Relaxed structures from a DFT study of Y on Al's site at the 1/2⟨110⟩ 60° dislocation in Al (Fm-3m)

They can include metastable forms and reference structures, such as a clean host or a free molecule. Learned potentials proposed many of the starting structures, and made any amorphous part.

The defect in the dipole's cell (Al629Y), relaxed in PBEsol with the first 423 atoms held:
630
Lattice="43.3893 0 -0.7098 1.2841 27.7781 0.7352 0 0 8.5178" pbc="T T T"
Al 42.283 10.453 -0.291
Al 39.009 12.646 -0.262
Al 24.313 5.518 -0.17
Al 40.767 8.048 -0.192
Al 37.442 10.248 -0.186
Al 34.174 12.468 -0.155
Al 36.067 0.99 -0.058
Al 37.671 3.33 -0.068
Al 29.294 5.449 -0.14
Al 34.268 5.519 -0.109
Al 39.254 5.678 -0.104
Al 26.018 7.792 -0.125
Al 30.944 7.769 -0.119
Al 21.109 7.94 -0.125
Al 35.867 7.873 -0.133
Al 27.684 10.086 -0.096
Al 32.569 10.109 -0.125
Al 22.811 10.21 -0.08
Al 41.154 1.187 -0.003
Al 42.734 3.523 -0.03
Al 2.209 8.272 0.344
Al 3.698 10.674 0.251
Al 0.896 5.864 0.652
Al 2.873 1.386 0.794
Al 4.491 3.717 0.83
Al 39.265 24.295 0.781
Al 44.328 24.488 0.819
Al 40.845 26.63 0.753
Al 41.233 19.77 0.943
Al 42.745 22.14 0.854
Al 8.019 1.49 0.991
Al 42.991 15.171 1.014
Al 39.718 17.365 1.043
Al 13.153 1.408 1.09
Al 9.747 3.768 1.118
Al 6.125 5.994 1.135
Al 41.42 12.756 1.096
Al 38.171 14.949 1.142
Al 14.944 3.61 1.175
Al 21.814 5.596 1.242
Al 43.195 8.152 1.166
Al 39.868 10.345 1.187
Al 36.594 12.546 1.214
Al 35.153 3.246 1.332
Al 26.805 5.466 1.262
Al 31.78 5.468 1.298
Al 36.758 5.592 1.316
Al 16.768 5.804 1.251
Al 41.759 5.77 1.322
Al 11.492 6.012 1.274
Al 28.48 7.762 1.299
Al 33.406 7.808 1.298
Al 23.559 7.853 1.292
Al 18.676 8.045 1.302
Al 38.322 7.954 1.264
Al 13.914 8.303 1.338
Al 25.244 10.131 1.331
Al 30.127 10.079 1.312
Al 35.008 10.167 1.269
Al 38.609 1.086 1.392
Al 40.196 3.424 1.367
Al 9.278 8.399 1.398
Al 20.391 10.314 1.353
Al 15.6 10.571 1.396
Al 17.28 12.84 1.433
Al 10.841 10.766 1.463
Al 12.485 13.056 1.479
Al 14.131 15.335 1.505
Al 9.285 15.421 1.545
Al 15.8 17.611 1.541
Al 2.543 26.828 1.519
Al 4.59 8.361 1.597
Al 6.091 10.733 1.584
Al 7.673 13.087 1.55
Al 4.438 15.35 1.617
Al 1.169 17.57 1.647
Al 6.042 17.709 1.586
Al 10.927 17.733 1.557
Al 2.744 19.945 1.594
Al 12.593 20.028 1.586
Al 7.667 20.05 1.58
Al 4.342 22.299 1.57
Al 14.298 22.302 1.631
Al 9.317 22.37 1.6
Al 5.97 24.639 1.578
Al 7.621 26.969 1.622
Al 2.851 12.971 1.67
Al 16.026 24.549 1.694
Al 10.992 24.67 1.651
Al 12.698 26.944 1.728
Al 1.298 10.569 1.763
Al 1.9 3.621 2.147
Al 38.295 26.529 2.14
Al 0.314 1.288 2.159
Al 3.465 5.945 2.217
Al 41.802 24.394 2.223
Al 43.389 26.731 2.198
Al 5.437 1.463 2.298
Al 43.678 19.864 2.326
Al 40.24 22.048 2.268
Al 7.12 3.751 2.441
Al 43.83 12.869 2.449
Al 42.132 17.473 2.403
Al 38.805 19.665 2.425
Al 15.714 1.298 2.523
Al 10.59 1.477 2.476
Al 42.283 10.453 2.548
Al 40.58 15.061 2.495
Al 17.508 3.488 2.596
Al 12.357 3.721 2.583
Al 40.767 8.048 2.648
Al 39.009 12.646 2.577
Al 29.294 5.449 2.7
Al 24.312 5.518 2.669
Al 34.268 5.519 2.73
Al 19.304 5.694 2.663
Al 39.254 5.678 2.736
Al 14.176 5.92 2.684
Al 8.78 6.023 2.666
Al 26.018 7.792 2.714
Al 30.943 7.769 2.72
Al 21.109 7.94 2.714
Al 35.867 7.873 2.706
Al 16.274 8.166 2.736
Al 27.684 10.086 2.743
Al 32.569 10.109 2.714
Al 37.442 10.248 2.653
Al 34.174 12.468 2.684
Al 36.067 0.99 2.781
Al 41.154 1.187 2.837
Al 37.671 3.33 2.771
Al 42.734 3.523 2.809
Al 11.592 8.408 2.785
Al 22.811 10.21 2.76
Al 17.988 10.436 2.791
Al 13.221 10.698 2.846
Al 19.672 12.708 2.832
Al 6.946 8.365 2.88
Al 8.466 10.761 2.934
Al 14.886 12.964 2.875
Al 10.078 13.096 2.929
Al 16.541 15.235 2.907
Al 11.711 15.399 2.942
Al 5.264 13.044 3.023
Al 6.861 15.402 2.995
Al 3.602 17.651 3.031
Al 8.484 17.739 2.988
Al 13.367 17.689 2.969
Al 5.204 20.01 3.003
Al 15.051 19.967 3.008
Al 10.131 20.057 3.002
Al 1.852 22.226 2.984
Al 6.83 22.35 3.002
Al 11.806 22.353 3.037
Al 3.457 24.572 2.968
Al 8.481 24.676 3.034
Al 5.082 26.911 2.983
Al 3.698 10.674 3.091
Al 2.017 15.271 3.087
Al 13.506 24.626 3.097
Al 10.161 26.978 3.105
Al 2.209 8.272 3.184
Al 15.237 26.868 3.173
Al 0.896 5.864 3.491
Al 2.873 1.386 3.633
Al 39.265 24.295 3.62
Al 40.845 26.63 3.592
Al 4.491 3.717 3.669
Al 42.745 22.14 3.694
Al 44.328 24.488 3.658
Al 8.019 1.49 3.83
Al 41.233 19.77 3.782
Al 13.153 1.408 3.929
Al 41.42 12.756 3.935
Al 42.991 15.171 3.853
Al 39.718 17.365 3.882
Al 14.944 3.61 4.014
Al 9.747 3.768 3.958
Al 6.125 5.994 3.974
Al 43.195 8.152 4.005
Al 39.868 10.345 4.027
Al 38.171 14.949 3.981
Al 26.805 5.466 4.102
Al 31.78 5.468 4.137
Al 21.814 5.596 4.082
Al 16.768 5.804 4.09
Al 11.492 6.012 4.114
Al 28.48 7.762 4.138
Al 33.406 7.808 4.137
Al 23.559 7.853 4.131
Al 18.676 8.045 4.142
Al 38.322 7.954 4.104
Al 35.008 10.167 4.108
Al 36.594 12.546 4.053
Al 38.609 1.086 4.231
Al 35.153 3.246 4.171
Al 40.196 3.424 4.206
Al 36.758 5.592 4.155
Al 41.759 5.77 4.161
Al 13.914 8.303 4.177
Al 9.278 8.399 4.238
Al 25.244 10.131 4.17
Al 30.127 10.079 4.152
Al 20.391 10.314 4.192
Al 15.6 10.571 4.235
Al 10.841 10.766 4.302
Al 17.28 12.84 4.272
Al 12.485 13.056 4.318
Al 14.131 15.335 4.344
Al 4.59 8.361 4.436
Al 6.091 10.733 4.423
Al 7.673 13.087 4.389
Al 9.285 15.421 4.384
Al 15.8 17.611 4.38
Al 6.042 17.709 4.425
Al 10.927 17.733 4.397
Al 2.744 19.945 4.433
Al 12.593 20.028 4.425
Al 7.667 20.05 4.419
Al 4.342 22.299 4.409
Al 9.317 22.37 4.44
Al 5.97 24.639 4.417
Al 2.543 26.828 4.358
Al 2.851 12.971 4.509
Al 4.438 15.35 4.456
Al 1.169 17.57 4.487
Al 14.298 22.302 4.47
Al 16.026 24.549 4.533
Al 10.992 24.67 4.49
Al 7.621 26.969 4.461
Al 1.298 10.569 4.602
Al 12.698 26.944 4.567
Al 0.314 1.288 4.998
Al 1.9 3.621 4.986
Al 38.295 26.529 4.98
Al 43.389 26.731 5.037
Al 5.437 1.463 5.137
Al 3.465 5.945 5.056
Al 40.24 22.048 5.107
Al 41.802 24.394 5.062
Al 42.132 17.473 5.243
Al 43.678 19.864 5.165
Al 10.59 1.477 5.316
Al 7.12 3.751 5.281
Al 43.83 12.869 5.289
Al 40.58 15.061 5.334
Al 38.805 19.665 5.265
Al 15.714 1.298 5.362
Al 17.508 3.488 5.436
Al 12.357 3.721 5.422
Al 42.283 10.453 5.387
Al 39.009 12.646 5.417
Al 29.294 5.449 5.539
Al 24.312 5.518 5.508
Al 19.304 5.694 5.502
Al 14.176 5.92 5.523
Al 8.78 6.023 5.506
Al 35.867 7.873 5.545
Al 40.767 8.048 5.487
Al 37.442 10.248 5.493
Al 34.174 12.468 5.523
Al 36.067 0.99 5.62
Al 37.671 3.33 5.61
Al 42.734 3.523 5.648
Al 34.268 5.519 5.57
Al 39.254 5.678 5.575
Al 26.018 7.792 5.553
Al 30.944 7.769 5.56
Al 21.109 7.94 5.553
Al 16.274 8.166 5.576
Al 11.592 8.408 5.624
Al 27.684 10.086 5.582
Al 32.569 10.109 5.554
Al 22.811 10.21 5.599
Al 17.988 10.436 5.63
Al 41.154 1.187 5.676
Al 6.946 8.365 5.72
Al 13.221 10.698 5.685
Al 19.672 12.708 5.671
Al 14.886 12.964 5.714
Al 16.541 15.235 5.746
Al 8.466 10.761 5.773
Al 10.078 13.096 5.768
Al 6.861 15.402 5.835
Al 11.711 15.399 5.781
Al 8.484 17.739 5.827
Al 13.367 17.689 5.809
Al 5.204 20.01 5.842
Al 15.051 19.967 5.847
Al 10.131 20.057 5.841
Al 1.852 22.226 5.823
Al 6.83 22.35 5.841
Al 3.457 24.572 5.807
Al 5.082 26.911 5.823
Al 3.698 10.674 5.93
Al 5.264 13.044 5.863
Al 2.017 15.271 5.926
Al 3.602 17.651 5.871
Al 11.806 22.353 5.877
Al 13.506 24.626 5.936
Al 8.481 24.676 5.873
Al 10.161 26.978 5.945
Al 2.209 8.272 6.023
Al 15.237 26.868 6.012
Al 0.896 5.864 6.33
Al 40.845 26.63 6.432
Al 2.873 1.386 6.472
Al 4.491 3.717 6.508
Al 42.745 22.14 6.533
Al 39.265 24.295 6.459
Al 44.328 24.488 6.497
Al 41.233 19.77 6.622
Al 8.019 1.49 6.669
Al 42.991 15.171 6.692
Al 39.718 17.365 6.722
Al 13.153 1.408 6.769
Al 9.747 3.768 6.797
Al 6.125 5.994 6.814
Al 43.195 8.152 6.845
Al 41.42 12.756 6.775
Al 38.171 14.949 6.82
Al 14.944 3.61 6.853
Al 26.805 5.466 6.941
Al 21.814 5.596 6.921
Al 16.768 5.804 6.929
Al 38.322 7.954 6.943
Al 35.008 10.167 6.948
Al 39.868 10.345 6.866
Al 36.594 12.546 6.893
Al 35.153 3.246 7.01
Al 40.196 3.424 7.046
Al 31.78 5.468 6.976
Al 36.758 5.592 6.995
Al 41.759 5.77 7
Al 11.493 6.012 6.953
Al 28.48 7.762 6.977
Al 33.406 7.808 6.976
Al 23.559 7.853 6.971
Al 18.676 8.045 6.981
Al 13.914 8.303 7.016
Al 25.244 10.131 7.01
Al 30.127 10.079 6.991
Al 20.391 10.314 7.032
Al 38.609 1.086 7.071
Al 9.278 8.399 7.077
Al 15.6 10.571 7.074
Al 10.841 10.766 7.142
Al 17.28 12.84 7.112
Al 7.673 13.087 7.228
Al 12.485 13.056 7.157
Al 14.131 15.335 7.183
Al 9.285 15.421 7.223
Al 15.8 17.611 7.219
Al 10.927 17.733 7.236
Al 4.342 22.299 7.248
Al 2.543 26.828 7.197
Al 4.59 8.361 7.275
Al 6.091 10.733 7.262
Al 2.851 12.971 7.348
Al 4.438 15.35 7.295
Al 1.169 17.57 7.326
Al 6.042 17.709 7.265
Al 2.744 19.945 7.273
Al 12.593 20.028 7.264
Al 7.667 20.05 7.258
Al 14.298 22.302 7.31
Al 9.317 22.37 7.279
Al 5.97 24.639 7.256
Al 10.992 24.67 7.33
Al 7.621 26.969 7.301
Al 1.298 10.569 7.442
Al 16.026 24.549 7.372
Al 12.698 26.944 7.406
Al 0.314 1.288 7.838
Al 1.9 3.621 7.826
Al 38.295 26.529 7.819
Al 3.465 5.945 7.895
Al 40.24 22.048 7.947
Al 41.802 24.394 7.901
Al 43.389 26.731 7.876
Al 5.437 1.463 7.977
Al 43.678 19.864 8.005
Al 7.12 3.751 8.12
Al 43.83 12.869 8.128
Al 42.132 17.473 8.082
Al 38.805 19.665 8.104
Al 15.714 1.298 8.202
Al 10.59 1.477 8.155
Al 40.58 15.061 8.174
Al 17.508 3.488 8.275
Al 12.357 3.721 8.262
Al 19.304 5.694 8.341
Al 8.78 6.023 8.345
Al 14.176 5.92 8.362
Al 16.274 8.166 8.415
Al 11.592 8.408 8.464
Al 17.988 10.436 8.47
Al 13.221 10.698 8.524
Al 19.672 12.708 8.511
Al 6.946 8.365 8.559
Al 8.466 10.761 8.613
Al 14.886 12.964 8.553
Al 10.078 13.096 8.607
Al 16.541 15.235 8.586
Al 11.711 15.399 8.621
Al 13.367 17.689 8.648
Al 3.457 24.572 8.647
Al 5.264 13.044 8.702
Al 6.861 15.402 8.674
Al 3.602 17.651 8.71
Al 8.484 17.739 8.667
Al 5.204 20.01 8.681
Al 15.051 19.967 8.687
Al 10.131 20.057 8.68
Al 1.852 22.226 8.663
Al 6.83 22.35 8.681
Al 11.806 22.353 8.716
Al 8.481 24.676 8.713
Al 5.082 26.911 8.662
Al 2.017 15.271 8.766
Al 13.506 24.626 8.776
Al 10.161 26.978 8.784
Al 15.237 26.868 8.852
Al 20.817 1.07 -0.304
Al 25.916 0.869 -0.234
Al 27.621 3.141 -0.171
Al 22.585 3.276 -0.228
Al 31.011 0.877 -0.123
Al 32.645 3.189 -0.107
Al 29.327 12.386 -0.09
Al 30.941 14.721 -0.101
Al 24.476 12.472 -0.05
Al 23.617 24.233 0.296
Al 25.43 26.434 0.387
Al 32.6 21.832 0.512
Al 29.054 24.151 0.5
Al 30.663 26.366 0.561
Al 34.16 24.123 0.696
Al 35.749 26.444 0.691
Al 37.73 21.954 0.832
Al 23.371 0.965 1.135
Al 18.268 1.182 1.108
Al 36.392 19.557 1.096
Al 28.463 0.84 1.246
Al 25.109 3.19 1.22
Al 20.05 3.378 1.18
Al 34.905 17.15 1.192
Al 33.537 0.918 1.337
Al 30.127 3.15 1.285
Al 31.753 12.413 1.3
Al 33.351 14.771 1.268
Al 30.127 17.047 1.349
Al 26.9 12.41 1.351
Al 22.066 12.581 1.389
Al 28.538 14.694 1.359
Al 23.715 14.838 1.414
Al 25.364 17.091 1.431
Al 31.644 19.426 1.368
Al 18.938 15.115 1.465
Al 20.617 17.391 1.499
Al 27.01 19.261 1.541
Al 22.362 19.666 1.531
Al 17.499 19.878 1.579
Al 24.462 21.921 1.613
Al 19.291 22.126 1.626
Al 29.969 21.82 1.732
Al 26.307 24.131 1.714
Al 21.08 24.346 1.698
Al 22.877 26.541 1.785
Al 17.779 26.764 1.766
Al 28.053 26.356 1.907
Al 31.562 24.086 2.011
Al 33.198 26.375 2.057
Al 35.188 21.881 2.152
Al 36.729 24.206 2.177
Al 20.82 1.07 2.534
Al 37.311 17.252 2.529
Al 25.923 0.867 2.611
Al 22.583 3.28 2.609
Al 35.762 14.848 2.625
Al 30.993 0.857 2.717
Al 27.619 3.146 2.667
Al 32.642 3.184 2.733
Al 29.33 12.381 2.748
Al 30.943 14.721 2.737
Al 32.513 17.077 2.694
Al 34.006 19.463 2.656
Al 24.475 12.475 2.79
Al 26.122 14.738 2.806
Al 27.774 16.985 2.82
Al 21.326 14.977 2.86
Al 22.995 17.238 2.887
Al 18.215 17.505 2.942
Al 29.334 19.414 2.875
Al 24.676 19.491 2.94
Al 19.93 19.773 2.979
Al 27.188 21.778 3.049
Al 21.8 22.021 3.026
Al 16.791 22.223 3.054
Al 23.663 24.221 3.104
Al 18.547 24.449 3.118
Al 25.459 26.429 3.215
Al 20.327 26.651 3.186
Al 32.567 21.837 3.343
Al 28.902 24.052 3.341
Al 30.613 26.325 3.418
Al 34.154 24.12 3.538
Al 35.747 26.443 3.533
Al 37.732 21.951 3.669
Al 18.268 1.181 3.946
Al 36.397 19.546 3.933
Al 23.366 0.972 3.967
Al 20.049 3.379 4.019
Al 34.912 17.142 4.027
Al 28.455 0.834 4.086
Al 30.127 3.143 4.122
Al 25.108 3.195 4.057
Al 31.751 12.411 4.139
Al 33.353 14.769 4.106
Al 33.526 0.912 4.176
Al 26.896 12.406 4.193
Al 22.066 12.579 4.229
Al 28.539 14.679 4.197
Al 30.14 17.042 4.185
Al 31.673 19.413 4.213
Al 23.714 14.84 4.254
Al 18.937 15.113 4.305
Al 25.364 17.072 4.274
Al 20.616 17.386 4.339
Al 27.01 19.31 4.297
Al 22.32 19.651 4.381
Al 17.505 19.88 4.42
Al 24.325 21.891 4.413
Al 29.902 21.781 4.539
Al 19.293 22.126 4.468
Al 26.225 24.121 4.521
Al 21.084 24.34 4.529
Al 22.885 26.539 4.612
Al 17.779 26.764 4.605
Al 28.036 26.313 4.763
Al 31.515 24.047 4.861
Al 33.18 26.363 4.899
Al 35.204 21.868 4.985
Al 36.731 24.202 5.013
Al 25.915 0.867 5.445
Al 20.82 1.068 5.371
Al 37.311 17.251 5.371
Al 27.618 3.146 5.509
Al 22.583 3.278 5.451
Al 35.763 14.848 5.465
Al 32.519 17.065 5.531
Al 34.024 19.441 5.492
Al 30.981 0.847 5.553
Al 32.638 3.182 5.57
Al 29.329 12.38 5.59
Al 24.476 12.474 5.63
Al 30.942 14.718 5.578
Al 27.77 16.988 5.638
Al 26.122 14.736 5.65
Al 21.325 14.979 5.702
Al 22.994 17.238 5.732
Al 29.343 19.401 5.691
Al 26.844 21.704 5.694
Al 18.216 17.507 5.782
Al 24.678 19.49 5.75
Al 19.935 19.777 5.831
Al 21.806 22.022 5.876
Al 16.791 22.224 5.895
Al 23.622 24.23 5.941
Al 18.552 24.448 5.955
Al 25.432 26.446 6.04
Al 20.323 26.653 6.023
Al 32.643 21.813 6.166
Al 28.741 23.893 6.21
Al 30.569 26.285 6.248
Al 34.177 24.123 6.366
Al 35.757 26.446 6.369
Al 37.733 21.952 6.511
Al 23.369 0.959 6.809
Al 18.266 1.183 6.784
Al 36.397 19.554 6.775
Al 28.454 0.832 6.92
Al 25.107 3.187 6.897
Al 20.053 3.376 6.859
Al 33.352 14.768 6.947
Al 34.907 17.146 6.873
Al 33.541 0.922 7.012
Al 30.127 3.148 6.961
Al 26.899 12.407 7.031
Al 31.752 12.413 6.98
Al 28.537 14.692 7.036
Al 30.129 17.038 7.02
Al 31.665 19.399 7.049
Al 22.067 12.582 7.069
Al 23.715 14.836 7.096
Al 18.939 15.115 7.145
Al 25.364 17.087 7.117
Al 27.017 19.255 7.069
Al 20.617 17.391 7.18
Al 22.367 19.667 7.231
Al 17.499 19.879 7.26
Al 24.38 21.925 7.26
Al 19.296 22.126 7.311
Al 30.133 21.774 7.371
Al 26.118 24.181 7.363
Al 21.08 24.346 7.375
Al 17.779 26.764 7.444
Al 22.867 26.544 7.458
Al 28.019 26.336 7.573
Al 31.625 24.095 7.671
Al 33.21 26.387 7.731
Al 35.193 21.877 7.829
Al 36.726 24.204 7.855
Al 37.309 17.254 8.21
Al 35.761 14.849 8.305
Al 34.01 19.458 8.334
Al 32.51 17.073 8.376
Al 26.119 14.742 8.487
Al 21.328 14.986 8.541
Al 27.766 16.979 8.492
Al 29.308 19.408 8.533
Al 23.002 17.255 8.567
Al 18.215 17.508 8.621
Al 24.766 19.56 8.608
Y 27.29 21.768 8.589
Al 19.944 19.78 8.663
Al 21.844 22.029 8.717
Al 16.79 22.225 8.733
Al 18.553 24.45 8.797
Al 20.32 26.658 8.866
